Relaxed structures from a DFT study of an O vacancy in amorphous In-Ga-Zn oxide (In:Ga:Zn = 10:1:1)

They can include metastable forms and reference structures, such as a clean host or a free molecule. Learned potentials proposed many of the starting structures, and made any amorphous part.

A periodic cell (Ga6In60O104Zn6), relaxed in r2SCAN:
176
Lattice="13.3139 0 0 0 13.3139 0 0 0 13.3139" pbc="T T T"
O 12.516 2.167 0.024
O 2.424 4.904 0.092
Zn 10.833 5.681 0.103
O 1.861 7.761 0.111
In 13.041 7.856 0.066
In 6.22 3.423 0.237
O 8.665 10.706 0.159
In 6.324 6.676 0.303
O 1.913 2.408 0.536
In 6.775 9.589 0.587
O 12.723 5.684 0.718
In 10.288 9.604 0.676
O 6.129 11.563 0.922
O 10.06 0.212 0.988
O 4.887 8.339 0.961
In 8.165 12.616 0.984
O 4.679 2.276 1.076
In 3.007 9.555 1.051
In 13.051 11.442 1.052
O 4.942 5.344 1.226
In 0.519 1.158 1.385
In 3.111 6.488 1.361
O 9.678 3.15 1.554
Ga 8.529 4.648 1.654
O 10.016 5.81 1.883
O 1.428 10.702 1.884
In 3.052 3.449 2.003
O 11.388 10.825 2.139
O 7.04 3.545 2.248
O 7.439 6.215 2.289
O 12.774 8.065 2.268
O 6.938 0.368 2.394
O 12.891 13.098 2.517
O 9.508 9.058 2.63
O 2.792 8.137 2.688
In 5.252 12.118 2.678
O 2.251 5.216 2.794
In 11.949 5.838 2.819
O 6.679 9.283 2.787
In 10.804 12.8 2.932
In 5.703 1.992 2.984
O 12.167 3.561 3
O 3.799 10.606 2.955
Ga 10.422 2.904 3.192
O 8.865 11.885 3.23
O 4.247 0.474 3.295
O 1.636 2.013 3.279
In 5.917 5.14 3.296
In 8.846 7.205 3.351
In 4.81 8.637 3.482
In 11.472 9.209 3.527
O 4.425 3.6 3.615
Ga 2.032 10.921 3.607
In 1.069 7.872 3.812
O 9.982 1.271 3.947
O 4.767 6.659 4.098
In 8.012 10.165 4.117
O 10.757 7.128 4.168
Ga 2.791 0.9 4.271
O 9.621 4.136 4.312
O 13.294 6.178 4.301
In 7.819 0.043 4.357
In 0.206 3.149 4.513
O 6.339 11.703 4.464
O 1.929 12.549 4.521
O 0.858 9.861 4.605
In 3.157 5.44 4.71
O 6.73 1.805 4.861
O 11.412 12.473 4.962
O 7.023 5.026 5.073
Zn 7.939 3.345 5.241
O 8.382 8.35 5.212
In 0.052 12.762 5.361
O 1.577 4.279 5.535
O 4.529 9.316 5.471
O 11.348 9.623 5.535
O 2.094 7.141 5.564
O 13.007 1.478 5.767
O 3.427 1.626 5.809
In 10.501 0.764 6.031
Ga 10.463 4.309 5.973
O 12.267 4.085 6.072
In 10.467 7.771 6.158
In 5.355 11.081 6.274
O 8.638 13.211 6.261
O 4.107 4.659 6.44
In 0.323 5.888 6.374
In 5.378 1.673 6.549
O 9.562 2.76 6.597
Zn 2.802 3.252 6.678
O 7.338 10.504 6.734
O 9.932 5.812 6.808
In 13.039 9.69 6.772
In 6.01 5.194 6.879
In 3.266 8.368 6.871
O 12.417 7.562 7.034
O 0.215 11.79 7.244
O 5.793 13.017 7.193
O 6.7 3.198 7.262
In 7.535 8.524 7.285
In 12.754 2.393 7.708
O 1.571 9.357 7.651
O 7.255 6.486 7.923
O 4.174 10.52 7.95
In 7.84 12.284 7.937
O 11.283 0.745 7.972
O 1.484 3.009 8.027
O 9.501 8.318 8.002
In 8.405 2.733 8.369
O 0.935 6.248 8.391
In 2.137 11.182 8.445
O 2.807 13.102 8.414
O 4.452 1.87 8.534
Zn 12.738 12.776 8.715
O 12.37 4.087 8.802
In 9.374 6.169 8.758
O 12.107 9.602 8.93
Ga 3.393 6.822 8.985
Zn 10.16 9.839 9.04
O 4.884 5.509 9.079
O 8.435 0.847 9.249
In 12.661 7.493 9.215
In 4.798 13.068 9.152
In 2.259 1.566 9.347
O 6.728 8.777 9.252
O 9.357 11.605 9.257
O 0.14 1.172 9.465
O 9.511 4.111 9.495
In 1.113 4.552 9.572
O 6.577 11.821 9.581
Zn 10.299 0.117 9.708
In 4.996 3.44 9.726
In 5.194 10.048 9.857
In 6.231 6.915 9.994
O 7.04 3.2 10.083
O 10.902 6.749 10.118
O 3.948 8.342 10.107
O 2.885 3.57 10.288
O 1.136 11.176 10.303
In 11.391 3.729 10.535
O 2.412 6.298 10.537
O 11.9 12.393 10.501
O 8.181 6.302 10.607
O 4.036 11.667 10.598
In 12.594 10.373 10.874
In 7.311 1.202 11.014
O 9.755 9.625 11.007
O 5.272 0.754 11.113
O 10.889 1.653 11.134
O 0.156 8.282 11.115
In 8.166 11.016 11.096
O 2.095 0.903 11.332
O 0.006 4.163 11.298
In 8.365 4.289 11.379
In 2.273 8.362 11.387
In 12.918 0.802 11.495
In 9.438 7.688 11.57
In 3.624 5.083 11.757
O 5.36 6.283 11.785
O 6.282 10.229 11.813
In 2.282 12.1 11.842
O 4.868 3.353 11.943
O 7.627 12.808 12.175
O 10.321 4.259 12.265
In 5.413 12.157 12.263
O 2.704 10.131 12.452
In 3.653 1.586 12.597
O 8.045 2.403 12.562
O 12.303 10.006 12.981
O 0.477 12.877 13.04
O 10.871 7.681 13.137
O 7.87 7.978 13.083
In 10.236 2.044 13.193
In 0.487 4.023 13.253
O 7.662 4.971 13.268
O 3.709 12.88 13.265

A periodic cell (Ga6In60O104Zn6), relaxed in HSE06:
176
Lattice="13.3139 0 0 0 13.3139 0 0 0 13.3139" pbc="T T T"
O 12.515 2.187 0
O 2.425 4.923 0.062
Zn 10.846 5.685 0.112
O 1.848 7.749 0.111
In 13.033 7.867 0.073
In 6.179 3.472 0.243
O 8.658 10.704 0.188
In 6.308 6.689 0.285
O 1.901 2.431 0.552
In 6.754 9.599 0.571
O 12.731 5.69 0.727
In 10.291 9.622 0.674
O 4.872 8.368 0.91
O 6.127 11.574 0.925
O 10.033 0.226 1.002
In 2.99 9.546 1.038
In 13.059 11.444 1.039
In 8.16 12.615 0.985
O 4.673 2.285 1.079
O 4.955 5.369 1.216
In 0.504 1.168 1.34
In 3.104 6.468 1.357
O 9.683 3.155 1.57
Ga 8.524 4.645 1.645
O 10.026 5.796 1.893
O 1.427 10.71 1.88
In 3.038 3.406 2.048
O 11.394 10.826 2.131
O 7.029 3.544 2.229
O 7.456 6.202 2.304
O 12.775 8.081 2.264
O 6.944 0.344 2.415
O 12.867 13.116 2.443
O 9.511 9.045 2.616
O 2.792 8.125 2.666
In 5.257 12.099 2.69
O 2.281 5.194 2.792
In 11.955 5.834 2.825
O 6.641 9.288 2.767
In 10.808 12.806 2.933
In 5.72 1.979 2.978
O 12.163 3.577 3.041
O 3.792 10.603 2.953
Ga 10.42 2.912 3.213
O 4.26 0.461 3.296
O 1.647 2.014 3.292
In 5.918 5.138 3.292
In 8.863 7.195 3.344
O 8.88 11.879 3.258
In 4.789 8.643 3.493
In 11.467 9.206 3.51
O 4.451 3.585 3.6
Ga 2.03 10.931 3.6
In 1.077 7.884 3.803
O 10.007 1.271 3.96
O 4.755 6.657 4.06
In 8.015 10.14 4.054
O 10.756 7.132 4.166
Ga 2.807 0.898 4.273
O 13.298 6.207 4.29
In 7.803 0.007 4.375
O 9.616 4.117 4.351
In 0.213 3.15 4.53
O 6.343 11.667 4.471
O 1.912 12.561 4.508
O 0.89 9.851 4.598
In 3.159 5.451 4.712
O 6.731 1.776 4.864
O 11.452 12.514 4.952
O 6.994 5.002 5.073
O 8.38 8.368 5.191
Zn 7.931 3.331 5.253
In 0.071 12.786 5.408
O 1.577 4.295 5.531
O 4.512 9.306 5.485
O 11.377 9.62 5.508
O 2.091 7.138 5.553
O 13.075 1.493 5.791
O 3.453 1.634 5.803
In 10.482 0.746 6.039
Ga 10.471 4.297 6.001
O 12.276 4.095 6.076
In 10.478 7.783 6.151
In 5.363 11.053 6.291
O 8.637 13.184 6.265
O 4.106 4.681 6.437
In 0.307 5.898 6.361
In 5.389 1.653 6.56
O 9.577 2.749 6.634
Zn 2.801 3.258 6.671
O 9.97 5.82 6.821
In 13.056 9.689 6.754
O 7.313 10.485 6.789
In 6.014 5.174 6.881
In 3.249 8.342 6.867
O 12.422 7.595 7.019
O 0.229 11.779 7.244
O 5.794 13.005 7.196
O 6.714 3.183 7.254
In 7.543 8.51 7.287
O 1.588 9.381 7.623
In 12.773 2.351 7.724
O 7.271 6.471 7.901
In 7.829 12.268 7.939
O 11.315 0.706 7.952
O 1.493 2.987 8.036
O 9.502 8.324 7.98
O 4.187 10.552 7.97
In 8.404 2.743 8.388
O 0.828 6.214 8.394
In 2.16 11.186 8.433
O 2.821 13.106 8.433
O 4.476 1.865 8.548
Zn 12.77 12.743 8.747
O 12.357 4 8.826
In 9.383 6.169 8.756
O 12.11 9.609 8.949
Ga 3.445 6.853 9.001
O 4.909 5.502 9.084
Zn 10.16 9.834 9.054
In 12.64 7.506 9.211
O 6.679 8.736 9.232
In 4.805 13.058 9.16
O 8.434 0.863 9.261
O 9.343 11.607 9.25
In 2.269 1.563 9.36
O 0.153 1.148 9.501
O 9.507 4.118 9.507
In 1.095 4.542 9.559
O 6.577 11.817 9.582
Zn 10.293 0.098 9.679
In 4.996 3.433 9.738
In 5.195 10.041 9.861
In 6.257 6.884 9.993
O 7.036 3.211 10.091
O 10.881 6.794 10.104
O 3.928 8.37 10.143
O 2.884 3.592 10.266
O 1.126 11.248 10.264
O 2.419 6.307 10.5
O 11.88 12.373 10.511
In 11.387 3.706 10.557
O 8.193 6.3 10.608
O 4.051 11.661 10.613
In 12.64 10.375 10.874
In 7.323 1.212 11.026
O 9.68 9.62 10.996
O 5.301 0.746 11.115
O 0.159 8.294 11.111
In 8.148 11.037 11.085
O 10.878 1.649 11.156
O 2.154 0.915 11.334
O 13.303 4.23 11.296
In 8.365 4.29 11.386
In 2.262 8.348 11.4
In 12.868 0.773 11.495
In 9.42 7.697 11.577
In 3.609 5.087 11.729
O 5.356 6.266 11.77
O 6.284 10.252 11.811
In 2.296 12.116 11.822
O 4.851 3.353 11.944
O 7.641 12.812 12.178
O 10.315 4.271 12.265
In 5.423 12.17 12.262
O 2.592 10.138 12.461
In 3.671 1.581 12.611
O 8.047 2.418 12.559
O 12.3 10.017 12.972
O 0.469 12.883 13.013
O 10.859 7.699 13.133
O 7.837 7.983 13.074
In 10.218 2.049 13.208
In 0.5 4.044 13.231
O 7.65 4.977 13.265
O 3.719 12.879 13.251

A periodic cell (Ga6In60O104Zn6), relaxed in r2SCAN:
176
Lattice="13.3139 0 0 0 13.3139 0 0 0 13.3139" pbc="T T T"
O 12.478 2.161 0.029
O 3.925 12.785 0.036
Zn 10.872 5.621 0.134
O 1.826 7.744 0.107
O 2.466 4.923 0.155
In 13.066 7.792 0.198
In 6.202 3.598 0.279
In 6.309 6.868 0.354
O 1.898 2.409 0.547
In 7.027 9.465 0.453
In 10.446 9.629 0.584
O 12.744 5.646 0.791
O 6.341 11.398 0.885
In 8.211 12.546 0.946
O 10.053 0.198 1.005
O 4.683 2.367 1.068
O 4.579 8.188 1.116
In 2.848 9.579 1.068
O 5.003 5.372 1.161
In 13.145 11.439 1.182
In 0.489 1.186 1.411
In 3.12 6.55 1.452
O 9.606 3.139 1.618
Ga 8.522 4.714 1.677
O 10.013 5.801 1.839
In 3.006 3.486 2.002
O 11.394 10.846 2.147
O 1.384 10.632 2.167
O 6.913 0.411 2.269
O 7.028 3.626 2.292
O 7.439 6.251 2.297
O 12.683 8.044 2.323
O 9.511 9.011 2.359
In 5.192 12.252 2.384
O 3.903 10.645 2.645
O 12.866 13.14 2.563
O 2.244 5.253 2.844
O 2.618 8.227 2.783
In 11.807 5.822 2.896
In 5.689 2.049 2.954
In 10.783 12.755 2.967
O 4.19 0.557 3.139
O 12.039 3.534 3.112
O 6.782 9.051 3.118
O 1.594 1.994 3.294
Ga 10.306 2.845 3.267
In 5.873 5.242 3.282
In 4.737 8.692 3.348
O 8.8 11.851 3.263
In 8.551 7.498 3.422
In 11.294 9.183 3.495
O 4.41 3.667 3.578
Ga 2.313 10.71 3.841
In 0.948 7.825 3.872
O 9.919 1.181 3.987
O 4.643 6.734 4.064
O 10.538 7.152 4.127
Ga 2.785 0.842 4.226
In 7.805 0.158 4.268
O 13.145 6.164 4.367
In 7.773 10.362 4.416
O 6.176 11.882 4.356
In 0.162 3.085 4.539
O 9.504 3.978 4.496
O 2.019 12.462 4.542
O 6.71 1.9 4.818
In 3.2 5.356 4.773
O 0.98 9.759 4.849
O 11.464 12.395 4.976
O 6.858 5.312 5.138
O 3.853 9.882 5.077
Zn 7.717 3.601 5.261
O 8.46 8.495 5.343
In 0.121 12.713 5.335
O 1.594 4.212 5.524
O 11.379 9.547 5.52
O 2.061 7.051 5.567
O 12.992 1.409 5.795
O 3.415 1.512 5.784
In 10.531 0.627 6.087
O 12.328 4.049 6.115
Ga 10.512 4.173 6.059
In 5.128 11.331 6.136
In 10.522 7.699 6.151
O 8.63 13.098 6.178
O 4.239 4.23 6.378
In 0.377 5.801 6.382
In 5.348 1.904 6.521
In 3.071 8.62 6.579
O 7.076 10.492 6.596
Zn 2.696 3.078 6.674
In 13.077 9.71 6.729
O 9.967 5.741 6.768
O 9.97 2.599 6.904
In 5.799 5.427 6.976
O 12.515 7.495 7.01
O 6.881 3.324 7.149
O 5.745 13.142 7.13
O 0.331 11.764 7.246
In 7.554 8.536 7.309
O 4.293 7.168 7.418
In 12.69 2.28 7.759
O 4.094 10.48 7.791
O 1.514 9.212 7.858
In 7.725 12.316 7.857
O 11.397 0.493 8.016
O 7.323 6.46 8.016
O 9.538 8.286 8.013
O 1.436 2.892 8.062
O 1.284 6.207 8.349
In 8.449 2.742 8.373
O 4.494 1.9 8.532
In 2.131 11.152 8.485
O 2.812 13.093 8.484
In 9.423 6.109 8.695
O 12.424 4.023 8.819
O 12.167 9.663 8.835
Zn 10.252 9.89 8.873
Zn 12.873 12.662 8.865
Ga 3.428 6.738 9.02
In 12.974 7.594 9.076
O 9.258 11.525 9.143
In 4.805 13.13 9.149
O 8.432 0.823 9.225
O 4.93 5.44 9.209
O 6.748 8.79 9.236
In 2.235 1.543 9.448
O 9.53 4.134 9.536
O 6.493 11.812 9.475
In 1.129 4.507 9.587
Zn 10.275 0.066 9.651
O 0.128 1.131 9.655
In 5.167 10.028 9.716
In 5.005 3.405 9.793
O 11.21 6.614 9.832
O 3.778 8.413 9.943
In 6.375 6.894 9.996
O 7.083 3.223 10.08
O 2.873 3.548 10.331
O 1.001 11.38 10.261
In 11.42 3.713 10.553
O 2.463 6.288 10.62
O 4.049 11.605 10.594
O 11.753 12.338 10.595
O 8.404 6.459 10.684
O 10.071 9.668 10.934
In 12.543 10.351 10.896
In 7.376 1.242 11.042
O 0.167 8.329 11.017
In 8.286 10.978 11.017
O 5.343 0.736 11.123
O 10.809 1.659 11.156
In 10.073 7.652 11.191
O 13.308 4.284 11.326
O 2.31 0.854 11.404
In 8.386 4.357 11.407
In 2.258 8.345 11.39
In 12.734 0.706 11.602
O 6.414 10.168 11.687
In 3.691 5.114 11.83
O 5.431 6.389 11.784
In 2.316 12.112 11.845
O 4.914 3.384 11.951
O 7.705 12.778 12.102
In 5.532 12.071 12.187
O 10.341 4.252 12.27
O 2.513 10.147 12.46
O 8.037 2.475 12.591
In 3.795 1.53 12.663
O 12.431 9.97 13.049
O 10.934 7.625 13.06
O 0.506 12.867 13.092
In 10.182 2.075 13.236
In 0.527 4.035 13.251
O 7.684 5.108 13.266
O 8.802 10.644 13.259

A periodic cell (Ga6In60O104Zn6), relaxed in HSE06:
176
Lattice="13.3139 0 0 0 13.3139 0 0 0 13.3139" pbc="T T T"
O 3.94 12.802 0.012
O 2.476 4.974 0.097
Zn 10.895 5.612 0.124
O 1.803 7.754 0.087
In 13.06 7.798 0.231
In 6.124 3.683 0.299
In 6.296 6.895 0.369
In 7.046 9.474 0.391
O 1.843 2.473 0.577
In 10.454 9.643 0.563
O 12.757 5.651 0.791
O 6.343 11.384 0.904
In 8.2 12.542 0.948
O 10.022 0.19 1.026
O 4.657 2.379 1.065
O 4.544 8.18 1.134
In 2.836 9.568 1.076
O 5.014 5.403 1.183
In 13.147 11.447 1.168
In 0.457 1.201 1.37
In 3.109 6.542 1.437
O 9.598 3.123 1.622
Ga 8.513 4.7 1.669
O 10.023 5.766 1.817
In 2.984 3.443 2.055
O 11.394 10.85 2.13
O 1.384 10.648 2.153
O 6.914 0.377 2.293
O 7.006 3.618 2.271
O 7.448 6.23 2.32
O 12.676 8.061 2.327
O 9.514 8.992 2.31
In 5.22 12.21 2.442
O 12.836 13.154 2.496
O 3.892 10.632 2.668
O 2.27 5.235 2.826
O 2.588 8.208 2.776
In 5.696 2.032 2.94
In 11.775 5.813 2.904
In 10.78 12.747 2.972
O 4.207 0.533 3.141
O 12.029 3.523 3.13
O 6.764 9.032 3.205
O 1.607 1.984 3.301
Ga 10.296 2.838 3.271
In 5.866 5.234 3.299
O 8.808 11.826 3.321
In 8.521 7.532 3.409
In 4.718 8.676 3.354
In 11.266 9.181 3.466
O 4.428 3.643 3.574
Ga 2.297 10.721 3.833
In 0.928 7.838 3.875
O 9.909 1.173 3.99
O 4.633 6.725 4.063
O 10.507 7.164 4.106
Ga 2.802 0.839 4.228
In 7.81 0.14 4.279
O 13.131 6.173 4.341
O 6.176 11.865 4.397
In 0.16 3.079 4.538
O 9.494 3.969 4.495
In 7.763 10.356 4.461
O 2.007 12.47 4.543
O 6.703 1.867 4.816
In 3.17 5.385 4.775
O 0.989 9.759 4.84
O 11.49 12.458 4.973
O 6.842 5.272 5.148
O 3.866 9.86 5.106
Zn 7.709 3.566 5.264
O 8.463 8.495 5.356
In 0.134 12.732 5.372
O 1.567 4.222 5.507
O 11.375 9.574 5.471
O 2.027 7.05 5.569
O 13.07 1.419 5.81
O 3.444 1.537 5.773
In 10.497 0.63 6.092
O 12.303 4.031 6.105
Ga 10.493 4.162 6.062
In 10.503 7.729 6.126
In 5.139 11.287 6.172
O 8.621 13.077 6.189
O 4.179 4.35 6.394
In 0.307 5.801 6.359
In 5.365 1.832 6.535
In 3.043 8.599 6.567
O 7.082 10.472 6.626
Zn 2.706 3.11 6.655
In 13.067 9.709 6.706
O 10.007 5.753 6.767
O 9.882 2.594 6.869
In 5.82 5.408 6.981
O 12.483 7.565 6.952
O 5.745 13.11 7.149
O 6.838 3.293 7.162
O 0.33 11.756 7.245
In 7.566 8.521 7.329
O 4.299 7.216 7.448
In 12.735 2.24 7.755
O 1.52 9.242 7.825
O 4.107 10.501 7.832
In 7.732 12.312 7.87
O 11.401 0.506 7.993
O 7.349 6.451 8.011
O 9.543 8.294 8.005
O 1.459 2.873 8.064
O 1.007 6.146 8.332
In 8.424 2.752 8.385
O 4.516 1.893 8.545
In 2.142 11.157 8.47
O 2.83 13.091 8.509
In 9.445 6.096 8.684
O 12.39 3.915 8.836
O 12.166 9.678 8.84
Zn 10.249 9.891 8.894
Zn 12.868 12.65 8.855
In 12.924 7.596 9.043
Ga 3.63 6.826 9.106
O 8.423 0.838 9.227
O 5.023 5.457 9.228
O 6.736 8.761 9.241
O 9.265 11.547 9.156
In 4.815 13.125 9.171
In 2.248 1.542 9.453
O 9.523 4.128 9.535
O 6.509 11.818 9.479
Zn 10.283 0.079 9.64
In 1.102 4.495 9.551
O 0.154 1.093 9.662
In 5.202 10.049 9.732
In 5.02 3.405 9.789
O 11.189 6.638 9.816
In 6.464 6.88 10.041
O 3.831 8.471 10.035
O 7.083 3.229 10.095
O 2.888 3.595 10.289
O 1.059 11.364 10.264
O 2.493 6.332 10.514
In 11.415 3.652 10.565
O 4.091 11.621 10.624
O 11.781 12.31 10.579
O 8.44 6.436 10.7
O 9.997 9.648 10.931
In 12.611 10.35 10.881
In 7.396 1.247 11.049
O 0.178 8.347 10.97
In 8.297 11.005 11.02
O 5.375 0.748 11.126
O 10.804 1.616 11.15
In 10.081 7.652 11.19
O -0.001 4.268 11.306
O 2.36 0.875 11.404
In 8.402 4.332 11.425
In 2.237 8.375 11.386
In 12.725 0.68 11.591
O 6.443 10.197 11.684
In 3.67 5.131 11.77
O 5.429 6.392 11.789
In 2.349 12.125 11.845
O 4.903 3.403 11.945
O 7.702 12.782 12.115
In 5.548 12.084 12.201
O 10.357 4.242 12.258
O 2.504 10.161 12.482
In 3.844 1.529 12.648
O 8.089 2.465 12.567
O 10.951 7.632 13.044
O 12.43 9.978 13.034
O 0.513 12.869 13.071
In 10.177 2.055 13.245
In 0.55 4.075 13.225
O 12.45 2.139 13.302
O 7.669 5.098 13.263
O 8.812 10.659 13.262
